Relaxed structures: P42/ncm AuBr(001) on F-43m GaSb(110)

3 cells of AuBr(001) on 2 of GaSb(110), with [100] along [1-10]; the film is strained by +3.3% and −2.6% in the plane and −0.1% along its normal. The learned potential PET-MAD placed the film on the substrate, for up to three pairs of terminations. DFT then relaxed up to 6 Å on each side of the interface, with the rest of the substrate held and the rest of the film rigid, and the same atoms of each slab alone.

The interface (18 Au, 18 Br, 22 Ga and 22 Sb atoms), relaxed in r2SCAN+rVV10:
80
Lattice="4.3202 0 0 0 12.2194 0 0 0 56" pbc="T T F"
Sb 2.155 1.736 7.332
Sb 2.155 7.846 7.332
Ga 4.313 0.458 8.112
Ga 4.313 6.568 8.112
Ga 2.165 3.026 9.669
Ga 2.165 9.136 9.669
Sb 0.003 4.568 9.797
Sb 0.003 10.677 9.797
Ga 0.003 0.015 11.94
Sb 2.163 1.552 11.904
Ga 0.003 6.124 11.94
Sb 2.163 7.662 11.904
Ga 2.16 3.055 14.086
Sb 0 4.582 14.086
Ga 2.16 9.165 14.086
Sb 0 10.692 14.086
Ga 0 0 16.246
Sb 2.16 1.527 16.246
Ga 0 6.11 16.246
Sb 2.16 7.637 16.246
Ga 2.16 3.055 18.406
Sb 0 4.582 18.406
Ga 2.16 9.165 18.406
Sb 0 10.692 18.406
Ga 0 0 20.566
Sb 2.16 1.527 20.566
Ga 0 6.11 20.566
Sb 2.16 7.637 20.566
Ga 2.16 3.055 22.726
Sb 0 4.582 22.726
Ga 2.16 9.165 22.726
Sb 0 10.692 22.726
Ga 4.319 0.022 24.863
Sb 2.159 1.553 24.911
Ga 0.001 6.107 24.877
Sb 2.162 7.639 24.895
Sb 4.319 4.556 27.043
Sb 0.001 10.664 27
Ga 2.16 3.008 27.148
Ga 2.16 9.131 27.091
Ga 0.009 0.401 28.728
Ga 4.309 6.582 28.703
Sb 2.148 7.892 29.444
Sb 2.171 1.693 29.472
Br 0.015 11.035 32.013
Br 4.301 3.02 32.251
Br 4.32 6.963 32.34
Au 1.06 12.077 34.018
Au 3.274 10.083 34.064
Au 3.198 1.911 34.157
Au 1.058 3.95 34.276
Au 3.241 5.976 34.331
Au 1.123 8.044 34.251
Br 2.079 0.823 36.068
Br 2.269 9.139 36.134
Br 2.134 4.939 36.276
Br 0.002 2.929 38.439
Br 0.002 7.002 38.439
Br 0.002 11.075 38.439
Au 1.084 1.921 40.424
Au 3.247 3.957 40.418
Au 1.084 5.994 40.424
Au 3.247 8.03 40.418
Au 1.084 10.068 40.424
Au 3.247 12.104 40.418
Br 2.163 0.899 42.4
Br 2.163 4.972 42.4
Br 2.163 9.045 42.4
Br 0.001 2.938 44.696
Br 0.001 7.011 44.696
Br 0.001 11.085 44.696
Au 3.24 1.911 46.675
Au 1.086 3.952 46.675
Au 3.24 5.984 46.675
Au 1.086 8.025 46.675
Au 3.24 10.057 46.675
Au 1.086 12.098 46.675
Br 2.167 0.896 48.667
Br 2.167 4.969 48.667
Br 2.167 9.042 48.667

The strained slab of P42/ncm AuBr(001) alone (18 Au and 18 Br atoms), relaxed in r2SCAN+rVV10:
36
Lattice="4.3202 0 0 0 12.2194 0 0 0 30.24" pbc="T T F"
Br 0.007 2.927 6.878
Br 0.01 7 6.877
Br 0.009 11.071 6.879
Au 3.251 1.909 8.87
Au 1.085 3.942 8.87
Au 3.253 5.984 8.868
Au 1.086 8.015 8.869
Au 3.252 10.053 8.871
Au 1.085 12.087 8.872
Br 2.17 4.966 10.847
Br 2.168 9.038 10.85
Br 2.168 0.893 10.85
Br 0.009 2.925 13.135
Br 0.009 6.998 13.135
Br 0.009 11.071 13.135
Au 1.091 1.917 15.12
Au 3.254 3.953 15.114
Au 1.091 5.99 15.12
Au 3.254 8.026 15.114
Au 1.091 10.063 15.12
Au 3.254 12.099 15.114
Br 2.17 0.894 17.097
Br 2.17 4.967 17.097
Br 2.17 9.04 17.097
Br 0.008 2.934 19.392
Br 0.008 7.007 19.392
Br 0.008 11.08 19.392
Au 3.247 1.907 21.371
Au 1.093 3.948 21.371
Au 3.247 5.98 21.371
Au 1.093 8.021 21.371
Au 3.247 10.053 21.371
Au 1.093 12.094 21.371
Br 2.174 0.891 23.363
Br 2.174 4.964 23.363
Br 2.174 9.037 23.363
